Relaxed point defects in Hg2CdTe2Se (Cmc21)

Each is one defect in a periodic cell, named by the atoms that it adds and removes. Nearby atoms may have rearranged, and its site needn't be the most stable one. Unless it was free, the lattice is the bulk crystal's, which may come from another functional.

One interstitial H atom (Cd8HHg16Se8Te16, atomic moments summing to 0.6 μB), loosely relaxed in r2SCAN+rVV10:
49
Lattice="0 -7.8 7.412 0 -7.8 -7.412 13.5337 0 0" pbc="T T T"
H 4.523 -7.337 -5.638
Cd 6.736 -8.969 -3.936
Cd 0.021 -5.087 -3.88
Hg 2.247 -9.176 -3.723
Hg 11.358 -9.15 -3.694
Hg 8.948 -5.275 -3.709
Hg 4.594 -5.089 -3.439
Se 0.02 -10.429 -2.844
Te 4.586 -10.369 -2.763
Te 8.965 -10.35 -2.849
Se 6.765 -6.559 -2.821
Te 2.218 -6.494 -2.826
Te 11.335 -6.48 -2.825
Cd 6.885 -14.487 -0.256
Cd 0.013 -10.544 -0.202
Cd 6.78 -6.699 -0.172
Cd 13.488 -2.811 -0.186
Hg 2.026 -14.358 -0.079
Hg 11.343 -14.289 0.001
Hg 8.941 -10.344 -0.022
Hg 2.153 -6.51 0.004
Hg 11.333 -6.511 0.001
Hg 4.579 -2.586 0.028
Hg 8.991 -2.625 0.015
Hg 4.587 -10.644 0.155
Se 6.814 -1.316 0.831
Te 8.989 -13.023 0.87
Se 13.511 -12.962 0.881
Te 2.216 -9.173 0.875
Te 11.33 -9.174 0.873
Se 6.766 -9.105 0.882
Te 4.552 -5.271 0.853
Te 8.974 -5.279 0.884
Se 13.508 -5.215 0.885
Te 2.152 -1.42 0.859
Te 11.334 -1.349 0.889
Te 4.537 -13.534 1.108
Cd 6.847 -8.954 3.504
Cd 13.519 -5.054 3.527
Hg 11.332 -9.156 3.691
Hg 2.095 -9.114 3.682
Hg 4.602 -5.174 3.668
Hg 8.984 -5.217 3.713
Se 6.779 -6.52 4.54
Te 2.226 -6.44 4.549
Se 13.51 -10.464 4.585
Te 8.988 -10.406 4.594
Te 4.546 -10.227 4.6
Te 11.335 -6.491 4.591

One interstitial Na atom (Cd16Hg32NaSe16Te32, charge +1), relaxed in r2SCAN+rVV10:
97
Lattice="0 -15.6001 0 -13.5337 -7.8 0 0 -7.8 -14.8241" pbc="T T T"
Hg -11.342 -29.812 -14.819
Hg -8.933 -25.938 -14.796
Hg -4.603 -25.936 -14.797
Hg -2.195 -14.211 -14.815
Te -11.322 -24.699 -13.986
Te -8.964 -20.806 -13.967
Te -4.572 -20.802 -13.966
Te -11.323 -16.902 -13.967
Te -2.211 -16.904 -13.965
Te -8.951 -13.018 -13.951
Te -4.585 -13.016 -13.951
Te -2.211 -9.1 -13.986
Se -6.767 -24.634 -13.931
Se -13.529 -20.752 -13.948
Se -0.006 -20.753 -13.949
Se -6.768 -16.844 -13.937
Cd -6.765 -24.577 -11.288
Cd -13.532 -20.671 -11.31
Cd -0.001 -20.672 -11.31
Cd -6.768 -16.738 -11.297
Hg -11.495 -24.647 -11.202
Hg -8.925 -20.867 -11.161
Hg -4.608 -20.866 -11.159
Hg -11.31 -16.997 -11.156
Hg -2.22 -16.997 -11.155
Hg -9.017 -13.063 -11.15
Hg -2.037 -9.048 -11.203
Hg -4.516 -13.066 -11.149
Te -9.065 -25.938 -10.287
Te -4.467 -10.339 -10.286
Se -6.767 -22.156 -10.242
Te -11.307 -22.043 -10.223
Te -2.226 -22.045 -10.222
Se -13.516 -18.247 -10.247
Te -8.95 -18.194 -10.242
Te -4.584 -18.191 -10.243
Se -0.015 -18.247 -10.246
Te -11.346 -14.315 -10.245
Se -6.767 -14.304 -10.188
Te -2.187 -14.315 -10.245
Na -6.767 -11.727 -8.717
Cd -6.767 -22.296 -7.598
Cd -13.494 -18.326 -7.602
Cd -0.044 -18.323 -7.601
Cd -6.764 -14.626 -7.5
Hg -11.351 -21.988 -7.4
Hg -8.995 -18.201 -7.426
Hg -4.544 -18.201 -7.428
Hg -11.316 -14.243 -7.424
Hg -2.221 -14.244 -7.423
Hg -9.188 -10.235 -7.416
Hg -4.352 -10.229 -7.416
Hg -2.185 -6.388 -7.397
Te -8.943 -12.988 -6.556
Te -4.589 -12.984 -6.557
Se -6.769 -9.16 -6.632
Te -8.952 -20.86 -6.515
Te -4.583 -20.859 -6.512
Se -6.768 -16.997 -6.477
Te -11.303 -16.911 -6.512
Te -2.234 -16.912 -6.513
Se -13.504 -12.944 -6.543
Se -0.032 -12.945 -6.543
Te -11.452 -24.65 -6.448
Te -2.085 -9.052 -6.448
Cd -6.766 -8.984 -3.986
Cd -0.005 -12.875 -3.895
Cd 0.001 -5.074 -3.895
Cd -6.766 -16.802 -3.83
Hg -8.956 -20.882 -3.685
Hg -11.327 -16.979 -3.678
Hg -2.203 -16.98 -3.681
Hg -8.956 -13.062 -3.703
Hg -4.576 -13.065 -3.703
Hg -4.578 -5.28 -3.683
Hg -11.326 -9.179 -3.594
Hg -2.206 -9.179 -3.594
Se -6.767 -6.587 -2.858
Te -11.339 -22.08 -2.814
Se -13.524 -18.258 -2.821
Te -8.972 -18.214 -2.793
Te -4.56 -18.211 -2.792
Se -6.766 -14.354 -2.844
Te -11.324 -14.286 -2.845
Te -2.213 -14.29 -2.84
Te -8.933 -10.39 -2.831
Te -4.599 -10.391 -2.833
Te -2.199 -6.481 -2.81
Se -0.008 -2.658 -2.821
Cd -6.767 -14.425 -0.201
Cd -13.53 -10.531 -0.178
Cd -0.004 -10.532 -0.178
Cd -6.768 -6.651 -0.219
Hg -11.337 -14.208 -0.024
Hg -2.201 -14.209 -0.021
Hg -8.949 -10.324 -0.004
Hg -4.587 -10.322 -0.007

One interstitial S atom (Cd8Hg16SSe8Te16, charge -2), loosely relaxed in r2SCAN+rVV10:
49
Lattice="0 -7.8 7.412 0 -7.8 -7.412 13.5337 0 0" pbc="T T T"
S 4.828 -7.556 -5.157
Cd 6.663 -8.84 -3.994
Hg 2.472 -8.895 -3.925
Cd 13.472 -5.084 -3.949
Hg 4.67 -5.4 -3.818
Hg 8.991 -5.313 -3.707
Hg 11.344 -9.348 -3.628
Te 4.548 -10.475 -2.907
Se 0.145 -10.368 -2.9
Te 11.344 -6.577 -2.861
Te 8.847 -10.331 -2.822
Te 2.114 -6.367 -2.747
Se 6.944 -6.493 -2.564
Cd 13.524 -10.604 -0.282
Cd 13.453 -2.698 -0.269
Hg 4.439 -9.861 -0.19
Hg 9.151 -2.731 -0.214
Hg 11.316 -6.575 -0.051
Hg 2.283 -14.151 -0.037
Hg 8.788 -10.397 0.017
Cd 6.871 -6.51 0.02
Hg 4.639 -2.53 0.04
Hg 11.195 -14.242 0.056
Hg 2.086 -6.27 0.062
Cd 6.345 -14.561 0.232
Te 4.372 -12.471 0.674
Se 7.025 -1.557 0.704
Te 2.147 -1.321 0.68
Se 13.466 -13.004 0.824
Te 11.277 -9.242 0.804
Te 8.767 -13.091 0.874
Te 2.01 -8.968 0.861
Se 13.379 -5.085 0.883
Te 11.32 -1.313 0.924
Se 6.719 -8.976 0.967
Te 4.525 -5.223 0.979
Te 9.117 -5.245 1.07
Cd 13.487 -4.989 3.529
Cd 6.723 -8.979 3.631
Hg 11.402 -9.024 3.613
Hg 2.261 -9.288 3.663
Hg 4.522 -5.412 3.834
Hg 8.782 -5.265 3.922
Te 9.071 -10.38 4.418
Se 13.488 -10.451 4.497
Te 2.072 -6.587 4.532
Te 4.572 -10.54 4.585
Te 11.283 -6.412 4.622
Se 6.677 -6.631 4.837

One interstitial S atom (Cd8Hg16SSe8Te16), relaxed in r2SCAN+rVV10:
49
Lattice="0 -7.8 7.412 0 -7.8 -7.412 13.5337 0 0" pbc="T T T"
Cd 7.126 -8.979 -4.167
S 5.291 -10.871 -4.037
Cd 13.419 -4.898 -3.972
Hg 1.87 -9.014 -3.776
Hg 11.337 -9.12 -3.724
Hg 8.925 -5.312 -3.737
Hg 4.586 -5.176 -3.587
Se 6.788 -6.627 -2.953
Te 11.345 -6.454 -2.873
Te 2.075 -6.291 -2.94
Se 13.451 -10.488 -2.819
Te 9.06 -10.392 -2.762
Te 4.293 -9.455 -2.391
Cd 6.859 -14.36 -0.336
Cd 6.82 -6.827 -0.311
Cd 0.044 -10.534 -0.174
Hg 2.072 -6.554 -0.15
Cd 0.024 -2.768 -0.213
Hg 11.37 -14.301 -0.075
Hg 11.327 -6.438 -0.051
Hg 9.072 -2.609 -0.135
Hg 2.215 -14.275 0.05
Hg 4.494 -10.613 0.124
Hg 8.952 -10.344 0.104
Hg 4.692 -2.675 0.372
Se 6.916 -1.207 0.632
Te 4.55 -5.457 0.674
Se 0.003 -12.979 0.817
Te 9.037 -13.044 0.835
Te 11.355 -9.11 0.825
Te 8.926 -5.261 0.786
Se 13.529 -5.182 0.84
Se 6.723 -9.166 0.901
Te 2.236 -1.376 0.869
Te 11.372 -1.345 0.864
Te 4.629 -13.187 0.961
Te 2.191 -9.131 0.976
Cd 6.793 -9.073 3.541
Hg 4.607 -5.609 3.499
Cd 0.024 -5.077 3.472
Hg 11.373 -9.077 3.637
Hg 8.977 -5.18 3.592
Hg 2.287 -9.134 3.803
Te 9.063 -10.43 4.479
Se 6.869 -6.595 4.464
Te 11.33 -6.439 4.53
Se 0.004 -10.335 4.572
Te 2.23 -6.409 4.62
Te 4.601 -10.358 4.766

One interstitial S atom (Cd8Hg16SSe8Te16, charge -1, atomic moments summing to 0.6 μB), relaxed in r2SCAN+rVV10:
49
Lattice="0 -7.8 7.412 0 -7.8 -7.412 13.5337 0 0" pbc="T T T"
S 5.03 -6.751 -5.386
Cd 6.479 -8.58 -4.097
Cd 0.023 -5.141 -3.834
Hg 2.069 -8.985 -3.716
Hg 4.884 -5.029 -3.659
Hg 11.169 -9.322 -3.64
Hg 8.97 -5.355 -3.626
Se 13.489 -10.455 -2.878
Te 8.688 -10.283 -2.881
Te 4.495 -10.188 -2.922
Te 11.357 -6.594 -2.857
Te 2.292 -6.364 -2.791
Se 6.914 -6.521 -2.45
Hg 1.89 -14.363 -0.152
Te 4.317 -12.884 -0.159
Cd 13.521 -10.63 -0.245
Cd 0.047 -2.71 -0.19
Cd 6.771 -14.577 -0.079
Hg 8.951 -10.356 -0.104
Hg 4.597 -10.099 -0.051
Hg 11.344 -6.55 -0.06
Hg 9.145 -2.734 -0.059
Hg 2.17 -6.399 -0.004
Hg 11.201 -14.287 0.086
Hg 4.654 -2.706 0.109
Cd 6.783 -6.608 0.155
Te 2.127 -9.125 0.8
Se 13.468 -5.152 0.814
Se 6.944 -1.503 0.764
Te 8.88 -13.003 0.941
Se 13.426 -12.995 0.919
Te 11.331 -9.203 0.859
Te 11.373 -1.352 0.929
Te 2.249 -1.347 0.854
Se 6.798 -9.118 0.99
Te 9.093 -5.296 1.027
Te 4.498 -5.294 1.144
Cd 13.441 -5.057 3.435
Hg 2.027 -9.302 3.584
Cd 6.771 -9.014 3.628
Hg 11.295 -9.076 3.68
Hg 8.932 -5.18 3.864
Hg 4.489 -5.218 4.126
Te 2.013 -6.622 4.41
Se 13.41 -10.497 4.579
Te 9.011 -10.439 4.555
Te 4.472 -10.322 4.646
Se 6.803 -6.598 4.618
Te 11.303 -6.45 4.659

One interstitial Cl atom (Cd8ClHg16Se8Te16, charge -1), loosely relaxed in r2SCAN+rVV10:
49
Lattice="0 -7.8 7.412 0 -7.8 -7.412 13.5337 0 0" pbc="T T T"
Cl 4.59 -7.793 -5.058
Cd 6.645 -8.886 -3.963
Cd -0.001 -5.079 -3.915
Hg 2.181 -9.174 -3.71
Hg 11.255 -9.202 -3.695
Hg 8.98 -5.28 -3.73
Hg 4.615 -5.183 -3.633
Te 4.52 -10.467 -2.803
Se 13.475 -10.428 -2.83
Te 8.847 -10.326 -2.84
Te 11.342 -6.503 -2.847
Te 2.18 -6.449 -2.802
Se 6.826 -6.472 -2.739
Cd 13.447 -2.757 -0.275
Cd 0.011 -10.566 -0.19
Hg 9.079 -2.598 -0.162
Cd 6.649 -14.502 -0.113
Cd 6.79 -6.544 -0.115
Hg 11.333 -14.224 0.027
Hg 8.855 -10.37 -0.007
Hg 4.503 -10.2 -0.026
Hg 11.326 -6.526 -0.023
Hg 2.137 -6.336 -0.005
Hg 2.31 -14.267 0.076
Hg 4.577 -2.49 0.076
Se 6.946 -1.394 0.745
Te 8.915 -13.05 0.848
Te 11.291 -9.189 0.821
Te 2.065 -1.399 0.812
Se 0.025 -12.985 0.855
Te 4.575 -12.787 0.872
Te 2.122 -9.026 0.87
Se 6.742 -8.989 0.884
Te 4.536 -5.198 0.929
Te 9.035 -5.21 0.908
Se 13.446 -5.142 0.881
Te 11.33 -1.304 0.886
Cd 6.74 -8.946 3.529
Cd 13.506 -5.039 3.521
Hg 11.336 -9.076 3.631
Hg 2.147 -9.142 3.691
Hg 8.924 -5.202 3.739
Hg 4.534 -5.334 3.77
Te 8.996 -10.376 4.459
Se 13.471 -10.443 4.505
Te 4.524 -10.3 4.627
Te 2.131 -6.488 4.628
Se 6.765 -6.546 4.625
Te 11.299 -6.445 4.599

One interstitial Cl atom (Cd8ClHg16Se8Te16, charge +1), loosely relaxed in r2SCAN+rVV10:
49
Lattice="0 -7.8 7.412 0 -7.8 -7.412 13.5337 0 0" pbc="T T T"
Cl 5.014 -6.44 -5.94
Cd 6.793 -8.946 -4.016
Cd 0.03 -5.063 -3.869
Hg 2.053 -9.201 -3.792
Hg 11.319 -9.237 -3.697
Hg 9.104 -5.278 -3.711
Hg 4.731 -5.263 -3.117
Te 4.552 -10.355 -3.03
Te 2.249 -6.533 -2.862
Se 13.517 -10.509 -2.803
Te 8.937 -10.405 -2.832
Se 6.935 -6.615 -2.777
Te 11.411 -6.562 -2.814
Hg 5.155 -10.304 -0.382
Cd 6.914 -14.701 -0.221
Cd 13.436 -10.626 -0.153
Cd 6.885 -6.622 -0.15
Hg 1.974 -13.97 -0.138
Hg 2.307 -6.324 -0.086
Cd 0.145 -2.75 -0.103
Hg 11.129 -14.375 0.028
Hg 9.103 -10.379 -0.042
Hg 11.418 -6.469 -0.02
Hg 9.125 -2.704 -0.019
Hg 4.511 -2.523 0.07
Se 6.89 -1.512 0.805
Te 2.232 -1.125 0.839
Te 8.855 -13.025 0.895
Se 13.253 -13.016 0.931
Te 2.206 -9.309 0.857
Te 11.365 -9.111 0.93
Se 6.954 -9.023 0.939
Te 9.08 -5.303 0.949
Se 0.094 -5.225 0.889
Te 4.644 -5.247 0.92
Te 11.402 -1.408 0.905
Te 3.509 -11.908 1.176
Cd 0.064 -5.115 3.531
Cd 6.774 -9.039 3.587
Hg 2.072 -9.199 3.676
Hg 11.351 -9.177 3.744
Hg 4.672 -5.296 3.768
Hg 9.066 -5.281 3.768
Te 2.288 -6.525 4.549
Te 9.002 -10.433 4.588
Se 6.837 -6.586 4.598
Te 11.406 -6.525 4.636
Se 13.513 -10.489 4.662
Te 4.519 -10.336 4.652

One interstitial Cl atom (Cd8ClHg16Se8Te16, atomic moments summing to 0.7 μB), loosely relaxed in r2SCAN+rVV10:
49
Lattice="0 -7.8 7.412 0 -7.8 -7.412 13.5337 0 0" pbc="T T T"
Cl 5.108 -6.904 -5.762
Cd 6.701 -8.83 -4.093
Cd 0.055 -5.049 -3.99
Hg 11.329 -9.239 -3.694
Hg 2.173 -9.11 -3.726
Hg 9.094 -5.287 -3.721
Hg 4.712 -5.191 -3.195
Te 4.606 -10.335 -2.92
Te 8.896 -10.325 -2.872
Te 11.43 -6.529 -2.853
Se 0.029 -10.438 -2.805
Te 2.227 -6.445 -2.816
Se 6.916 -6.559 -2.722
Cd 6.885 -14.839 -0.199
Hg 4.94 -10.448 -0.17
Cd 0.117 -2.669 -0.194
Hg 2.165 -14.166 -0.109
Cd 0.053 -10.619 -0.146
Hg 9.096 -10.333 -0.087
Cd 6.763 -6.658 -0.092
Hg 9.343 -2.879 -0.067
Hg 11.396 -6.545 -0.05
Hg 2.061 -6.344 0.019
Hg 11.035 -14.239 0.061
Hg 4.65 -2.514 0.088
Se 13.3 -13.053 0.817
Te 2.247 -9.062 0.755
Se 7.093 -1.678 0.783
Te 8.712 -12.981 0.886
Te 11.413 -9.174 0.906
Se 6.892 -9.08 0.934
Te 4.531 -5.238 0.874
Se 13.449 -5.072 0.908
Te 11.417 -1.311 0.888
Te 2.279 -1.242 0.862
Te 9.045 -5.415 0.966
Te 3.413 -12.144 1.347
Hg 2.151 -9.151 3.547
Cd 6.818 -8.97 3.585
Cd 0.033 -5.051 3.561
Hg 11.39 -9.145 3.73
Hg 4.63 -5.237 3.697
Hg 9.05 -5.216 3.803
Te 2.256 -6.495 4.53
Se 0.046 -10.463 4.566
Te 9.045 -10.418 4.559
Se 6.803 -6.53 4.632
Te 11.382 -6.493 4.647
Te 4.552 -10.253 4.654

One interstitial Al atom (AlCd8Hg16Se8Te16, charge +3), loosely relaxed in r2SCAN+rVV10:
49
Lattice="0 -7.8 7.412 0 -7.8 -7.412 13.5337 0 0" pbc="T T T"
Cd 13.513 -5.083 -3.856
Cd 7.029 -8.92 -3.753
Hg 4.671 -5.655 -3.822
Hg 11.382 -9.115 -3.699
Hg 9.117 -5.201 -3.71
Te 4.694 -10.534 -2.987
Hg 2.236 -9.207 -2.895
Te 9.109 -10.456 -2.771
Se 13.521 -10.508 -2.808
Te 2.242 -6.456 -2.814
Se 6.903 -6.505 -2.805
Te 11.382 -6.508 -2.749
Hg 3.641 -2.006 -1.132
Cd 13.417 -10.653 -0.166
Cd 6.802 -6.551 -0.188
Cd 6.76 -14.625 -0.125
Cd 13.5 -2.769 -0.102
Hg 11.264 -14.262 -0.009
Hg 2.162 -14.066 -0.003
Hg 9.013 -10.457 0.028
Hg 11.323 -6.603 0.049
Hg 2.16 -6.2 0.009
Hg 9.073 -2.718 0.035
Hg 4.591 -10.263 0.467
Te 2.124 -9.023 0.632
Te 4.603 -13.054 0.789
Se 6.851 -9.009 0.799
Te 8.903 -13.113 0.915
Se 13.487 -13.042 0.929
Se 13.465 -5.181 0.912
Te 4.59 -5.105 0.943
Te 11.335 -1.313 0.915
Te 11.326 -9.213 1.008
Te 9.01 -5.31 0.963
Se 6.633 -1.474 0.997
Te 2.326 -1.345 1.092
Al 4.638 -2.588 1.776
Hg 2.047 -9.208 3.402
Cd 6.95 -8.923 3.454
Cd 0.054 -5.108 3.534
Hg 11.41 -9.21 3.835
Hg 4.6 -5.704 3.773
Hg 9.074 -5.301 3.77
Te 4.636 -10.538 3.995
Te 2.167 -6.641 4.612
Te 11.416 -6.53 4.622
Se 0.09 -10.49 4.66
Te 9.011 -10.386 4.653
Se 6.884 -6.605 4.658

One interstitial Al atom (AlCd8Hg16Se8Te16, charge +1), relaxed in r2SCAN+rVV10:
49
Lattice="0 -7.8 7.412 0 -7.8 -7.412 13.5337 0 0" pbc="T T T"
Al 4.476 -7.884 -5.176
Cd 0.016 -5.083 -3.894
Cd 6.956 -8.976 -3.791
Hg 11.321 -9.084 -3.722
Hg 9.011 -5.215 -3.718
Hg 2.03 -9.227 -3.618
Hg 4.623 -5.096 -3.585
Te 4.574 -10.308 -2.872
Te 2.242 -6.486 -2.858
Te 9.056 -10.452 -2.792
Se 13.438 -10.489 -2.8
Se 6.806 -6.501 -2.844
Te 11.348 -6.456 -2.798
Cd 6.82 -14.433 -0.204
Cd 13.527 -10.547 -0.153
Cd 6.783 -6.658 -0.202
Cd 13.448 -2.773 -0.239
Hg 11.341 -14.253 -0.029
Hg 2.136 -14.218 -0.045
Hg 4.546 -10.335 -0.047
Hg 8.955 -10.346 0.039
Hg 2.193 -6.472 -0.018
Hg 11.337 -6.442 0.034
Hg 4.554 -2.674 -0.016
Hg 8.966 -2.552 -0.025
Se 0.02 -5.165 0.848
Te 4.572 -13.035 0.906
Te 8.988 -13.027 0.877
Se 13.514 -12.97 0.881
Te 2.189 -9.127 0.885
Se 6.752 -9.075 0.852
Te 11.329 -9.119 0.87
Te 4.571 -5.286 0.908
Te 8.955 -5.224 0.859
Te 2.165 -1.345 0.879
Se 6.74 -1.264 0.914
Te 11.328 -1.311 0.881
Cd 6.801 -8.929 3.484
Cd 13.529 -5.081 3.484
Hg 2.12 -9.116 3.704
Hg 11.335 -9.145 3.678
Hg 8.973 -5.312 3.668
Hg 4.594 -5.209 3.745
Se 13.516 -10.453 4.552
Te 8.967 -10.356 4.569
Te 4.55 -10.251 4.603
Se 6.768 -6.526 4.576
Te 11.349 -6.491 4.574
Te 2.216 -6.446 4.565

One interstitial Al atom (AlCd8Hg16Se8Te16, charge +2, atomic moments summing to 0.5 μB), relaxed in r2SCAN+rVV10:
49
Lattice="0 -7.8 7.412 0 -7.8 -7.412 13.5337 0 0" pbc="T T T"
Al 4.566 -7.883 -5.706
Cd 13.532 -5.037 -3.852
Cd 6.871 -8.966 -3.801
Hg 2.075 -9.152 -3.578
Hg 11.323 -9.091 -3.628
Hg 4.61 -5.272 -3.639
Hg 9.026 -5.217 -3.648
Te 4.555 -10.33 -2.85
Se 13.476 -10.468 -2.814
Te 9.008 -10.412 -2.805
Te 2.201 -6.456 -2.819
Se 6.821 -6.514 -2.825
Te 11.359 -6.448 -2.76
Cd 6.899 -14.364 -0.254
Cd 13.487 -10.556 -0.18
Cd 6.755 -6.679 -0.193
Hg 4.496 -2.865 -0.158
Cd 13.417 -2.788 -0.201
Hg 2.003 -14.165 -0.114
Hg 4.566 -10.098 -0.065
Hg 9.202 -2.67 -0.065
Hg 11.303 -14.223 -0.037
Hg 9.018 -10.354 0.01
Hg 2.156 -6.524 -0.002
Hg 11.314 -6.409 0.064
Te 4.535 -13.079 0.857
Te 8.993 -13 0.939
Se 13.465 -12.948 0.925
Te 2.153 -9.176 0.919
Se 6.807 -9.094 0.887
Te 11.34 -9.09 0.899
Se 0.022 -5.165 0.873
Te 8.912 -5.239 0.916
Te 2.247 -1.299 0.907
Se 6.615 -1.221 0.888
Te 4.537 -5.358 0.96
Te 11.367 -1.261 0.954
Cd 6.76 -8.926 3.519
Cd 0.005 -5.061 3.503
Hg 11.335 -9.153 3.704
Hg 2.153 -9.138 3.746
Hg 9.028 -5.274 3.732
Hg 4.614 -5.208 3.796
Te 4.552 -10.369 4.515
Te 2.224 -6.462 4.541
Se 13.523 -10.417 4.603
Te 8.949 -10.336 4.582
Se 6.797 -6.516 4.555
Te 11.373 -6.491 4.589
